Relaxed structures from a DFT study of Ba on Zr's site in ZrO2 (P21/c)

They can include metastable forms, forms that only their symmetry keeps from distorting, and reference structures, such as a clean host or a free molecule. Many lattices were held, and may come from another functional. Learned potentials proposed many of the starting structures, and made any amorphous part.

A supercell with the defect (1 Ba, 96 O and 47 Zr atoms, charge -2), relaxed in r2SCAN:
144
Lattice="-4.2917 -10.4497 -5.2508 4.2917 -10.4497 5.2508 -11.1685 5.2249 5.2802" pbc="T T T"
Zr -3.354 -10.233 -3.689
O -4.999 -9.118 -2.677
O -4.506 -11.793 -2.455
O -4.499 -6.596 -2.527
O -2.662 -14.834 -1.78
O -7.823 -9.607 -1.79
O -2.645 -9.604 -1.781
O -2.72 -4.488 -1.758
Zr -6.063 -10.666 -1.514
Zr -6.065 -5.443 -1.536
Zr -3.839 -13.279 -1.096
Zr -8.978 -8.055 -1.089
Zr -3.852 -8.065 -1.098
O -2.028 -17.533 -0.89
O -2.084 -7.022 -0.865
O -7.232 -12.22 -0.847
O -2.111 -12.205 -0.837
O -12.37 -6.985 -0.814
O -7.23 -6.998 -0.844
O -2.073 -2.109 -0.799
O -5.419 -14.403 -0.106
O -0.266 -14.382 -0.122
O -10.545 -9.186 -0.092
O -5.442 -9.195 -0.089
O -0.243 -9.189 -0.131
O -10.506 -3.954 -0.094
O -5.447 -3.979 -0.099
O -0.229 -4.005 -0.088
O -0.01 -19.396 0.145
O -4.929 -11.717 0.136
O -10.053 -6.488 0.131
O -4.922 -6.498 0.095
O -3.112 -13.911 0.844
O -3.149 -8.671 0.821
O -8.243 -8.669 0.857
O -13.193 -3.548 0.855
O -3.17 -3.466 0.945
O -8.234 -3.429 0.873
Zr -1.313 -18.066 1.119
Zr -1.353 -12.866 1.092
Zr -6.495 -12.843 1.111
Zr -11.636 -7.627 1.114
Zr -6.493 -7.622 1.106
Zr -1.381 -7.602 1.082
Zr -11.588 -2.392 1.142
Zr -6.485 -2.374 1.104
Zr -1.356 -2.436 1.111
Zr -4.272 -15.449 1.541
Zr 0.912 -15.449 1.523
Zr -4.258 -10.238 1.541
Zr 0.842 -10.242 1.458
Zr -9.393 -5.003 1.545
Zr -4.295 -5.022 1.535
Zr 0.911 -5.012 1.517
Zr -4.248 0.228 1.515
Zr -9.406 -10.229 1.553
O -2.489 -0.823 1.749
O -2.522 -16.501 1.771
O -7.658 -11.294 1.802
O -2.539 -11.317 1.786
O -12.778 -6.096 1.845
O -2.529 -6.064 1.794
O -7.635 -6.039 1.768
O -7.655 -0.823 1.799
O -0.961 -9.061 2.431
O -0.699 -14.366 2.501
O -5.826 -14.312 2.532
O -10.977 -9.08 2.546
O -5.844 -9.099 2.531
O -5.846 -3.87 2.525
O -0.683 -3.893 2.526
O -5.835 1.355 2.531
O -10.947 -3.875 2.555
O -0.235 -11.856 2.686
O -5.343 -6.587 2.725
O -0.2 -6.553 2.73
O -5.342 -1.338 2.734
O -5.329 -17.022 2.758
O -5.351 -11.791 2.756
O -10.473 -11.704 2.783
O -10.46 -6.563 2.754
O -10.471 -1.343 2.775
O 1.08 -9.688 3.426
O -8.633 -14.829 3.495
O -3.519 -14.822 3.478
O -8.66 -9.61 3.478
O -3.545 -9.628 3.487
O -8.665 -4.39 3.509
O -3.55 -4.411 3.499
O -8.662 0.878 3.474
Zr -6.895 -10.641 3.744
Zr -1.728 -10.636 3.699
Zr -12.062 -5.46 3.745
Zr -6.915 -5.445 3.737
Zr -1.791 -5.431 3.73
Zr -6.923 -0.2 3.729
Zr -6.911 -15.885 3.755
Zr -12.067 -10.662 3.762
Zr -12.083 -0.223 3.752
Zr -4.664 -13.257 4.168
Zr 0.449 -13.313 4.172
Zr -9.75 -13.233 4.195
Zr -9.822 -8.054 4.167
Zr -4.682 -8.054 4.157
Zr 0.4 -8.005 4.151
Zr -9.827 -2.825 4.19
Zr -4.69 -2.834 4.154
Zr -9.869 2.43 4.175
O -8.032 -7.064 4.333
O -8.04 -12.184 4.45
O -2.919 -12.201 4.42
O -2.933 -7 4.416
O -8.08 -1.755 4.415
O -6.26 -3.951 5.13
O -6.255 -9.175 5.167
O -1.146 -9.159 5.172
O -10.979 -6.51 5.343
O -5.758 -6.466 5.318
O -5.735 -11.692 5.383
O -0.608 -11.703 5.351
O -10.919 -11.638 5.383
O -0.649 -6.466 5.378
O -10.93 -1.282 5.387
O -5.759 -1.256 5.37
O -10.807 3.846 5.565
O -9.093 -8.707 6.097
O -3.954 -8.664 6.105
O 1.229 -8.689 6.073
O -3.92 -3.461 6.074
O -9.049 1.716 6.102
O -9.1 -3.426 6.161
Zr -7.34 -7.587 6.356
Zr -2.21 -7.615 6.373
Zr -7.326 -2.36 6.363
Zr -5.123 -10.204 6.81
O -8.612 -6.084 6.762
Zr -5.099 -5.009 6.782
O -3.318 -6.034 7.044
O -8.51 -11.315 7.061
O -8.504 -0.835 7.067
O -6.462 -3.681 7.697
O -6.738 -9.128 7.804
O -6.05 -6.668 7.87
Ba -7.883 -5.259 9.087
